Relaxed structures: NdInOSe2

Hydrostatic pressure was applied to NdInOSe2. The atoms and the lattice relaxed at each pressure.

NdInOSe2 (P4/nmm), spin-polarized, relaxed in BEEF-vdW (VASP):
{"group": "P4/nmm", "origin": 2, "cell": {"a": 4.121, "c": 13.581}, "sites": [["In", "2c", 0.25, 0.25, 0.3878], ["Nd", "2c", 0.25, 0.25, 0.914], ["O", "2a", 0.25, 0.75, 0], ["Se", "2c", 0.25, 0.25, 0.1994], ["Se", "2c", 0.25, 0.25, 0.5875]]}

NdInOSe2 (P4/nmm), at 1.5 GPa, spin-polarized, relaxed in PBEsol (our DFT code):
{"group": "P4/nmm", "origin": 2, "cell": {"a": 3.967, "c": 13.096}, "sites": [["In", "2c", 0.25, 0.25, 0.3903], ["Nd", "2c", 0.25, 0.25, 0.9107], ["O", "2a", 0.25, 0.75, 0], ["Se", "2c", 0.25, 0.25, 0.1958], ["Se", "2c", 0.25, 0.25, 0.5981]]}

NdInOSe2 (P4/nmm), at 1.5 GPa, spin-polarized, relaxed in BEEF-vdW (VASP):
{"group": "P4/nmm", "origin": 2, "cell": {"a": 4.09, "c": 13.454}, "sites": [["In", "2c", 0.25, 0.25, 0.3879], ["Nd", "2c", 0.25, 0.25, 0.9128], ["O", "2a", 0.25, 0.75, 0], ["Se", "2c", 0.25, 0.25, 0.1988], ["Se", "2c", 0.25, 0.25, 0.5886]]}

NdInOSe2 (P4/nmm), at 1.5 GPa, spin-polarized, relaxed in r2SCAN (VASP):
{"group": "P4/nmm", "origin": 2, "cell": {"a": 4.036, "c": 13.301}, "sites": [["In", "2c", 0.25, 0.25, 0.3883], ["Nd", "2c", 0.25, 0.25, 0.9122], ["O", "2a", 0.25, 0.75, 0], ["Se", "2c", 0.25, 0.25, 0.1999], ["Se", "2c", 0.25, 0.25, 0.5887]]}

NdInOSe2 (P4/nmm), at 1.5 GPa, spin-polarized, relaxed in HSE06 (our DFT code):
{"group": "P4/nmm", "origin": 2, "cell": {"a": 4.038, "c": 13.317}, "sites": [["In", "2c", 0.25, 0.25, 0.3885], ["Nd", "2c", 0.25, 0.25, 0.9127], ["O", "2a", 0.25, 0.75, 0], ["Se", "2c", 0.25, 0.25, 0.2011], ["Se", "2c", 0.25, 0.25, 0.5867]]}

NdInOSe2 (P4/nmm), at 3 GPa, spin-polarized, relaxed in PBEsol (our DFT code):
{"group": "P4/nmm", "origin": 2, "cell": {"a": 3.947, "c": 12.943}, "sites": [["In", "2c", 0.25, 0.25, 0.392], ["Nd", "2c", 0.25, 0.25, 0.9094], ["O", "2a", 0.25, 0.75, 0], ["Se", "2c", 0.25, 0.25, 0.1958], ["Se", "2c", 0.25, 0.25, 0.6014]]}

NdInOSe2 (P4/nmm), at 3 GPa, spin-polarized, relaxed in BEEF-vdW (VASP):
{"group": "P4/nmm", "origin": 2, "cell": {"a": 4.063, "c": 13.322}, "sites": [["In", "2c", 0.25, 0.25, 0.3885], ["Nd", "2c", 0.25, 0.25, 0.9115], ["O", "2a", 0.25, 0.75, 0], ["Se", "2c", 0.25, 0.25, 0.1983], ["Se", "2c", 0.25, 0.25, 0.5906]]}

NdInOSe2 (P4/nmm), at 3 GPa, spin-polarized, relaxed in r2SCAN (VASP):
{"group": "P4/nmm", "origin": 2, "cell": {"a": 4.011, "c": 13.183}, "sites": [["In", "2c", 0.25, 0.25, 0.389], ["Nd", "2c", 0.25, 0.25, 0.911], ["O", "2a", 0.25, 0.75, 0], ["Se", "2c", 0.25, 0.25, 0.1994], ["Se", "2c", 0.25, 0.25, 0.5911]]}

NdInOSe2 (P4/nmm), at 4.5 GPa, spin-polarized, relaxed in PBEsol (our DFT code):
{"group": "P4/nmm", "origin": 2, "cell": {"a": 3.929, "c": 12.808}, "sites": [["In", "2c", 0.25, 0.25, 0.3935], ["Nd", "2c", 0.25, 0.25, 0.9082], ["O", "2a", 0.25, 0.75, 0], ["Se", "2c", 0.25, 0.25, 0.1959], ["Se", "2c", 0.25, 0.25, 0.6042]]}

NdInOSe2 (P4/nmm), at 4.5 GPa, spin-polarized, relaxed in BEEF-vdW (VASP):
{"group": "P4/nmm", "origin": 2, "cell": {"a": 4.036, "c": 13.173}, "sites": [["In", "2c", 0.25, 0.25, 0.3899], ["Nd", "2c", 0.25, 0.25, 0.9101], ["O", "2a", 0.25, 0.75, 0], ["Se", "2c", 0.25, 0.25, 0.198], ["Se", "2c", 0.25, 0.25, 0.5943]]}

NdInOSe2 (P4/nmm), at 4.5 GPa, spin-polarized, relaxed in r2SCAN (VASP):
{"group": "P4/nmm", "origin": 2, "cell": {"a": 3.988, "c": 13.06}, "sites": [["In", "2c", 0.25, 0.25, 0.3901], ["Nd", "2c", 0.25, 0.25, 0.9097], ["O", "2a", 0.25, 0.75, 0], ["Se", "2c", 0.25, 0.25, 0.1989], ["Se", "2c", 0.25, 0.25, 0.594]]}

NdInOSe2 (P4/nmm), at 4.5 GPa, spin-polarized, relaxed in HSE06 (our DFT code):
{"group": "P4/nmm", "origin": 2, "cell": {"a": 3.994, "c": 13.127}, "sites": [["In", "2c", 0.25, 0.25, 0.3888], ["Nd", "2c", 0.25, 0.25, 0.9109], ["O", "2a", 0.25, 0.75, 0], ["Se", "2c", 0.25, 0.25, 0.2003], ["Se", "2c", 0.25, 0.25, 0.5887]]}
